Relaxed surfaces of Ni2CoAsGe (Pnma)

Miller indices refer to the conventional cell with roughly a = 6.6 Å, b = 5.0 Å, c = 7.6 Å. A slab's termination, or an adsorbate's site, needn't be the most stable one. Unless it was free, the lattice is the bulk crystal's, which may come from another functional.

A (101) slab (8 As, 8 Co, 8 Ge and 16 Ni atoms), relaxed in RPBE:
40
Lattice="5.1005 0 0 0 10.2832 0 0 0 23.8024" pbc="T T F"
As 3.825 1.726 7.006
As 1.275 7.923 7.719
Ni 2.574 9.954 7.721
Ni 5.077 9.954 7.721
Ge 3.825 5.435 8.075
Co 1.275 5.605 8.138
Ni 0.007 3.33 8.538
Ni 2.543 3.33 8.538
Ge 1.275 1.275 9.125
Co 3.825 1.206 9.263
Co 1.275 9.145 9.742
Ge 3.825 9.085 9.676
Ni 0 6.939 10.013
Ni 2.55 6.939 10.013
Ge 1.275 4.686 10.35
Co 3.825 4.745 10.433
As 3.825 2.521 11.058
Ni 2.571 0.435 11.328
Ni 5.079 0.435 11.328
As 1.275 8.161 11.799
As 3.825 6.447 12.003
Ni 0.021 3.89 12.475
Ni 2.529 3.89 12.475
As 1.275 1.804 12.744
Co 1.275 9.863 13.37
Ge 3.825 9.922 13.453
Ni 0 7.669 13.789
Ni 2.551 7.669 13.789
Ge 1.275 5.523 14.127
Co 3.825 5.463 14.06
Co 1.275 3.119 14.54
Ge 3.825 3.05 14.677
Ni 2.558 0.995 15.265
Ni 5.093 0.995 15.265
Co 3.825 9.003 15.665
Ge 1.275 9.173 15.727
Ni 0.024 4.654 16.082
Ni 2.526 4.654 16.082
As 3.825 6.685 16.084
As 1.275 2.599 16.796

A (101) slab with H added as an adsorbate (16 As, 16 Co, 16 Ge, 1 H and 32 Ni atoms), relaxed in RPBE with the first 40 atoms held:
81
Lattice="10.201 0 0 0 10.2832 0 0 0 23.8024" pbc="T T F"
As 3.825 1.726 5.756
As 8.926 1.726 5.756
As 1.275 7.923 6.469
As 6.376 7.923 6.469
Ni 2.574 9.954 6.471
Ni 5.077 9.954 6.471
Ni 7.675 9.954 6.471
Ni 10.177 9.954 6.471
Ge 3.825 5.435 6.825
Ge 8.926 5.435 6.825
Co 1.275 5.605 6.888
Co 6.376 5.605 6.888
Ni 0.007 3.33 7.288
Ni 2.543 3.33 7.288
Ni 5.108 3.33 7.288
Ni 7.643 3.33 7.288
Ge 1.275 1.275 7.875
Ge 6.376 1.275 7.875
Co 3.825 1.206 8.013
Co 8.926 1.206 8.013
Ge 3.825 9.085 8.426
Ge 8.926 9.085 8.426
Co 1.275 9.145 8.492
Co 6.376 9.145 8.492
Ni 0 6.939 8.763
Ni 2.55 6.939 8.763
Ni 5.101 6.939 8.763
Ni 7.65 6.939 8.763
Ge 1.275 4.686 9.1
Ge 6.376 4.686 9.1
Co 3.825 4.745 9.183
Co 8.926 4.745 9.183
As 3.825 2.521 9.808
As 8.926 2.521 9.808
Ni 2.571 0.435 10.078
Ni 5.079 0.435 10.078
Ni 7.672 0.435 10.078
Ni 10.18 0.435 10.078
As 1.275 8.161 10.549
As 6.376 8.161 10.549
As 3.793 6.449 10.746
As 8.878 6.455 10.748
Ni 0.008 3.912 11.223
Ni 2.518 3.878 11.234
Ni 7.615 3.907 11.208
Ni 5.108 3.868 11.258
As 1.261 1.809 11.49
As 6.374 1.798 11.498
Co 1.241 9.873 12.123
Co 6.417 9.852 12.116
Ge 3.809 9.93 12.199
Ge 8.905 9.895 12.201
Ni 5.039 7.695 12.442
Ni 10.117 7.698 12.453
Ni 2.485 7.663 12.594
Co 3.803 5.478 12.805
Co 8.902 5.481 12.8
Ge 1.227 5.528 12.876
Ge 6.323 5.513 12.878
Ni 7.547 7.661 12.884
Co 1.216 3.111 13.292
Co 6.434 3.097 13.302
Ge 3.803 3.053 13.413
Ge 8.909 3.073 13.423
Ni 2.546 1.005 14.014
Ni 5.084 1.009 13.991
Ni 7.655 0.976 14.131
Ni 10.189 1.03 14.12
Co 3.815 8.998 14.41
Co 9.033 9.055 14.463
Ge 1.305 9.16 14.458
Ge 6.304 9.168 14.463
Ni 5.089 4.631 14.822
Ni 2.502 4.66 14.812
Ni 7.603 4.688 14.836
Ni 10.192 4.672 14.837
As 3.78 6.682 14.834
As 8.894 6.725 14.839
H 8.948 0.347 15.11
As 1.316 2.651 15.565
As 6.318 2.657 15.574

A (101) slab with H added as an adsorbate (16 As, 16 Co, 16 Ge, 1 H and 32 Ni atoms), relaxed in RPBE with the first 40 atoms held:
81
Lattice="10.201 0 0 0 10.2832 0 0 0 23.8024" pbc="T T F"
As 3.825 1.726 5.756
As 8.926 1.726 5.756
As 1.275 7.923 6.469
As 6.376 7.923 6.469
Ni 2.574 9.954 6.471
Ni 5.077 9.954 6.471
Ni 7.675 9.954 6.471
Ni 10.177 9.954 6.471
Ge 3.825 5.435 6.825
Ge 8.926 5.435 6.825
Co 1.275 5.605 6.888
Co 6.376 5.605 6.888
Ni 0.007 3.33 7.288
Ni 2.543 3.33 7.288
Ni 5.108 3.33 7.288
Ni 7.643 3.33 7.288
Ge 1.275 1.275 7.875
Ge 6.376 1.275 7.875
Co 3.825 1.206 8.013
Co 8.926 1.206 8.013
Ge 3.825 9.085 8.426
Ge 8.926 9.085 8.426
Co 1.275 9.145 8.492
Co 6.376 9.145 8.492
Ni 0 6.939 8.763
Ni 2.55 6.939 8.763
Ni 5.101 6.939 8.763
Ni 7.65 6.939 8.763
Ge 1.275 4.686 9.1
Ge 6.376 4.686 9.1
Co 3.825 4.745 9.183
Co 8.926 4.745 9.183
As 3.825 2.521 9.808
As 8.926 2.521 9.808
Ni 2.571 0.435 10.078
Ni 5.079 0.435 10.078
Ni 7.672 0.435 10.078
Ni 10.18 0.435 10.078
As 1.275 8.161 10.549
As 6.376 8.161 10.549
As 3.855 6.443 10.754
As 8.951 6.445 10.754
Ni 0.032 3.896 11.215
Ni 2.538 3.899 11.229
Ni 5.129 3.874 11.217
Ni 7.642 3.878 11.233
As 1.28 1.804 11.508
As 6.382 1.809 11.517
Co 1.279 9.86 12.121
Co 6.377 9.861 12.109
Ge 3.828 9.908 12.181
Ge 8.947 9.908 12.182
Ni 2.598 7.669 12.47
Ni 7.699 7.683 12.473
Ni 0.049 7.659 12.619
Ni 5.146 7.669 12.615
Co 3.865 5.457 12.808
Co 8.924 5.46 12.807
Ge 1.308 5.527 12.873
Ge 6.406 5.536 12.867
Co 1.277 3.137 13.287
Co 6.375 3.146 13.312
Ge 3.865 3.081 13.485
Ge 8.906 3.084 13.491
Ni 2.566 1.024 14.002
Ni 5.095 0.97 13.986
Ni 7.664 0.98 13.978
Ni 10.193 1.019 14.005
Co 3.797 9.026 14.405
Co 8.906 9.027 14.406
Ge 1.274 9.215 14.495
Ge 6.376 9.156 14.475
Ni 0.043 4.676 14.825
Ni 2.549 4.661 14.829
As 3.791 6.719 14.826
As 9.007 6.723 14.829
Ni 5.182 4.814 14.907
Ni 7.609 4.807 14.903
As 6.382 2.426 15.49
As 1.288 2.631 15.547
H 6.395 5.472 15.775

A (101) slab with H added as an adsorbate (16 As, 16 Co, 16 Ge, 1 H and 32 Ni atoms), relaxed in RPBE with the first 40 atoms held:
81
Lattice="10.201 0 0 0 10.2832 0 0 0 23.8024" pbc="T T F"
As 3.825 1.726 5.756
As 8.926 1.726 5.756
As 1.275 7.923 6.469
As 6.376 7.923 6.469
Ni 2.574 9.954 6.471
Ni 5.077 9.954 6.471
Ni 7.675 9.954 6.471
Ni 10.177 9.954 6.471
Ge 3.825 5.435 6.825
Ge 8.926 5.435 6.825
Co 1.275 5.605 6.888
Co 6.376 5.605 6.888
Ni 0.007 3.33 7.288
Ni 2.543 3.33 7.288
Ni 5.108 3.33 7.288
Ni 7.643 3.33 7.288
Ge 1.275 1.275 7.875
Ge 6.376 1.275 7.875
Co 3.825 1.206 8.013
Co 8.926 1.206 8.013
Ge 3.825 9.085 8.426
Ge 8.926 9.085 8.426
Co 1.275 9.145 8.492
Co 6.376 9.145 8.492
Ni 0 6.939 8.763
Ni 2.55 6.939 8.763
Ni 5.101 6.939 8.763
Ni 7.65 6.939 8.763
Ge 1.275 4.686 9.1
Ge 6.376 4.686 9.1
Co 3.825 4.745 9.183
Co 8.926 4.745 9.183
As 3.825 2.521 9.808
As 8.926 2.521 9.808
Ni 2.571 0.435 10.078
Ni 5.079 0.435 10.078
Ni 7.672 0.435 10.078
Ni 10.18 0.435 10.078
As 1.275 8.161 10.549
As 6.376 8.161 10.549
As 3.881 6.455 10.736
As 8.954 6.463 10.731
Ni 5.156 3.848 11.245
Ni 0.052 3.884 11.177
Ni 2.562 3.901 11.237
Ni 7.655 3.828 11.302
As 1.289 1.811 11.543
As 6.379 1.772 11.653
Co 6.351 9.792 12.086
Co 1.295 9.864 12.131
Ge 8.955 9.897 12.124
Ge 3.833 9.901 12.153
Ni 2.641 7.688 12.416
Ni 7.702 7.645 12.492
Ni 0.068 7.683 12.599
Co 3.866 5.481 12.784
Ge 6.403 5.513 12.838
Co 9.023 5.464 12.753
Ge 1.33 5.567 12.871
Ni 5.198 7.678 12.941
Co 1.257 3.212 13.287
Ge 3.86 3.103 13.497
Co 6.362 3.143 13.483
Ge 8.905 3.103 13.503
Ni 7.7 0.971 13.746
Ni 5.039 0.959 13.818
Ni 2.525 1.104 13.995
Ni 10.196 1.074 13.974
Co 3.63 9.126 14.397
Co 8.959 9.092 14.359
Ge 1.224 9.305 14.548
Ge 6.407 9.254 14.485
As 9.043 6.802 14.741
Ni 7.69 4.856 14.787
As 3.721 6.825 14.754
Ni 0.037 4.722 14.857
Ni 2.539 4.701 14.85
Ni 5.044 4.823 14.89
As 1.283 2.677 15.55
As 6.467 3.195 15.888
H 4.98 4.069 16.301

A (101) slab (16 As, 16 Co, 16 Ge and 32 Ni atoms), relaxed in RPBE with the first 40 atoms held:
80
Lattice="10.201 0 0 0 10.2832 0 0 0 23.8024" pbc="T T F"
As 3.825 1.726 5.756
As 8.926 1.726 5.756
As 1.275 7.923 6.469
As 6.376 7.923 6.469
Ni 2.574 9.954 6.471
Ni 5.077 9.954 6.471
Ni 7.675 9.954 6.471
Ni 10.177 9.954 6.471
Ge 3.825 5.435 6.825
Ge 8.926 5.435 6.825
Co 1.275 5.605 6.888
Co 6.376 5.605 6.888
Ni 0.007 3.33 7.288
Ni 2.543 3.33 7.288
Ni 5.108 3.33 7.288
Ni 7.643 3.33 7.288
Ge 1.275 1.275 7.875
Ge 6.376 1.275 7.875
Co 3.825 1.206 8.013
Co 8.926 1.206 8.013
Ge 3.825 9.085 8.426
Ge 8.926 9.085 8.426
Co 1.275 9.145 8.492
Co 6.376 9.145 8.492
Ni 0 6.939 8.763
Ni 2.55 6.939 8.763
Ni 5.101 6.939 8.763
Ni 7.65 6.939 8.763
Ge 1.275 4.686 9.1
Ge 6.376 4.686 9.1
Co 3.825 4.745 9.183
Co 8.926 4.745 9.183
As 3.825 2.521 9.808
As 8.926 2.521 9.808
Ni 2.571 0.435 10.078
Ni 5.079 0.435 10.078
Ni 7.672 0.435 10.078
Ni 10.18 0.435 10.078
As 1.275 8.161 10.549
As 6.376 8.161 10.549
As 3.776 6.451 10.746
As 8.877 6.452 10.745
Ni 0.004 3.895 11.235
Ni 2.512 3.893 11.209
Ni 5.104 3.895 11.234
Ni 7.612 3.893 11.209
As 1.266 1.803 11.501
As 6.365 1.803 11.501
Co 1.274 9.858 12.119
Co 6.373 9.858 12.119
Ge 3.803 9.928 12.205
Ge 8.902 9.927 12.206
Ni 5.01 7.697 12.43
Ni 10.11 7.698 12.431
Co 3.791 5.475 12.799
Co 8.893 5.476 12.798
Ni 2.448 7.663 12.752
Ni 7.547 7.664 12.761
Ge 1.212 5.531 12.872
Ge 6.312 5.532 12.872
Co 1.277 3.133 13.286
Co 6.374 3.134 13.287
Ge 3.804 3.063 13.422
Ge 8.902 3.064 13.421
Ni 2.551 1.003 14.018
Ni 5.089 1.022 14.007
Ni 7.651 1.004 14.016
Ni 10.187 1.024 14.003
Co 3.879 9.037 14.423
Co 8.982 9.037 14.425
Ge 1.274 9.2 14.493
Ge 6.374 9.2 14.494
Ni 2.493 4.681 14.827
Ni 5.083 4.655 14.829
Ni 7.592 4.681 14.827
Ni 10.183 4.652 14.827
As 3.778 6.714 14.816
As 8.877 6.713 14.816
As 1.253 2.624 15.545
As 6.351 2.625 15.547

A (101) slab with Cl added as an adsorbate (16 As, 1 Cl, 16 Co, 16 Ge and 32 Ni atoms), relaxed in RPBE with the first 40 atoms held:
81
Lattice="10.201 0 0 0 10.2832 0 0 0 23.8024" pbc="T T F"
As 3.825 1.726 5.756
As 8.926 1.726 5.756
As 1.275 7.923 6.469
As 6.376 7.923 6.469
Ni 2.574 9.954 6.471
Ni 5.077 9.954 6.471
Ni 7.675 9.954 6.471
Ni 10.177 9.954 6.471
Ge 3.825 5.435 6.825
Ge 8.926 5.435 6.825
Co 1.275 5.605 6.888
Co 6.376 5.605 6.888
Ni 0.007 3.33 7.288
Ni 2.543 3.33 7.288
Ni 5.108 3.33 7.288
Ni 7.643 3.33 7.288
Ge 1.275 1.275 7.875
Ge 6.376 1.275 7.875
Co 3.825 1.206 8.013
Co 8.926 1.206 8.013
Ge 3.825 9.085 8.426
Ge 8.926 9.085 8.426
Co 1.275 9.145 8.492
Co 6.376 9.145 8.492
Ni 0 6.939 8.763
Ni 2.55 6.939 8.763
Ni 5.101 6.939 8.763
Ni 7.65 6.939 8.763
Ge 1.275 4.686 9.1
Ge 6.376 4.686 9.1
Co 3.825 4.745 9.183
Co 8.926 4.745 9.183
As 3.825 2.521 9.808
As 8.926 2.521 9.808
Ni 2.571 0.435 10.078
Ni 5.079 0.435 10.078
Ni 7.672 0.435 10.078
Ni 10.18 0.435 10.078
As 1.275 8.161 10.549
As 6.376 8.161 10.549
As 3.759 6.44 10.748
As 8.901 6.441 10.753
Ni 2.498 3.847 11.215
Ni 5.095 3.907 11.237
Ni 7.612 3.914 11.194
Ni 0.002 3.843 11.271
As 6.368 1.808 11.529
As 1.27 1.807 11.591
Co 1.287 9.842 12.09
Ge 3.828 9.88 12.133
Co 6.361 9.858 12.134
Ge 8.895 9.898 12.134
Ni 5.017 7.644 12.415
Ni 10.147 7.687 12.456
Ni 7.596 7.651 12.591
Co 3.713 5.446 12.8
Ge 6.331 5.542 12.845
Co 8.942 5.451 12.815
Ge 1.223 5.549 12.906
Ni 2.46 7.698 12.85
Co 6.396 3.187 13.279
Co 1.298 3.186 13.419
Ge 3.781 3.113 13.513
Ge 8.965 3.123 13.526
Ni 2.59 0.927 13.912
Ni 10.19 0.974 13.899
Ni 5.105 1.101 13.984
Ni 7.682 1.077 13.986
Co 4.009 9.111 14.381
Co 8.916 9.082 14.374
Ge 1.251 9.174 14.497
Ge 6.426 9.312 14.543
As 3.979 6.815 14.724
Ni 5.105 4.703 14.814
Ni 7.59 4.716 14.841
As 8.698 6.805 14.754
Ni 2.523 4.942 14.972
Ni 10.171 4.929 14.962
As 1.319 2.144 15.467
As 6.373 2.67 15.54
Cl 1.236 5.349 16.763

A (101) slab with Cl added as an adsorbate (16 As, 1 Cl, 16 Co, 16 Ge and 32 Ni atoms), relaxed in RPBE with the first 40 atoms held:
81
Lattice="10.201 0 0 0 10.2832 0 0 0 23.8024" pbc="T T F"
As 3.825 1.726 5.756
As 8.926 1.726 5.756
As 1.275 7.923 6.469
As 6.376 7.923 6.469
Ni 2.574 9.954 6.471
Ni 5.077 9.954 6.471
Ni 7.675 9.954 6.471
Ni 10.177 9.954 6.471
Ge 3.825 5.435 6.825
Ge 8.926 5.435 6.825
Co 1.275 5.605 6.888
Co 6.376 5.605 6.888
Ni 0.007 3.33 7.288
Ni 2.543 3.33 7.288
Ni 5.108 3.33 7.288
Ni 7.643 3.33 7.288
Ge 1.275 1.275 7.875
Ge 6.376 1.275 7.875
Co 3.825 1.206 8.013
Co 8.926 1.206 8.013
Ge 3.825 9.085 8.426
Ge 8.926 9.085 8.426
Co 1.275 9.145 8.492
Co 6.376 9.145 8.492
Ni 0 6.939 8.763
Ni 2.55 6.939 8.763
Ni 5.101 6.939 8.763
Ni 7.65 6.939 8.763
Ge 1.275 4.686 9.1
Ge 6.376 4.686 9.1
Co 3.825 4.745 9.183
Co 8.926 4.745 9.183
As 3.825 2.521 9.808
As 8.926 2.521 9.808
Ni 2.571 0.435 10.078
Ni 5.079 0.435 10.078
Ni 7.672 0.435 10.078
Ni 10.18 0.435 10.078
As 1.275 8.161 10.549
As 6.376 8.161 10.549
As 3.876 6.474 10.75
As 8.949 6.454 10.737
Ni 0.02 3.857 11.246
Ni 2.527 3.938 11.202
Ni 5.119 3.881 11.242
Ni 7.624 3.858 11.256
As 1.305 1.81 11.503
As 6.387 1.779 11.527
Co 6.262 9.832 12.13
Co 1.304 9.873 12.115
Ge 8.953 9.922 12.166
Ge 3.854 9.901 12.309
Ni 7.688 7.694 12.446
Ni 0.059 7.639 12.536
Ni 2.653 7.731 12.486
Co 3.826 5.49 12.794
Co 8.935 5.475 12.784
Ge 1.333 5.534 12.864
Ge 6.419 5.498 12.873
Ni 5.211 7.646 13.15
Co 1.358 3.135 13.296
Co 6.326 3.064 13.346
Ge 3.876 3.06 13.421
Ge 8.962 3.059 13.43
Ni 7.735 0.984 13.887
Ni 0.05 1.015 14.023
Ni 2.594 1.021 13.956
Ni 5.186 0.913 14.349
Co 9.026 8.987 14.371
Ge 1.209 9.122 14.429
Ge 6.636 9.138 14.423
Co 3.54 9.002 14.61
Ni 0.053 4.688 14.794
Ni 5.144 4.694 14.831
Ni 7.682 4.656 14.822
As 8.987 6.696 14.812
Ni 2.571 4.633 14.857
As 3.788 6.694 14.886
As 1.169 2.692 15.565
As 6.443 2.791 15.649
Cl 3.941 0.242 16.2
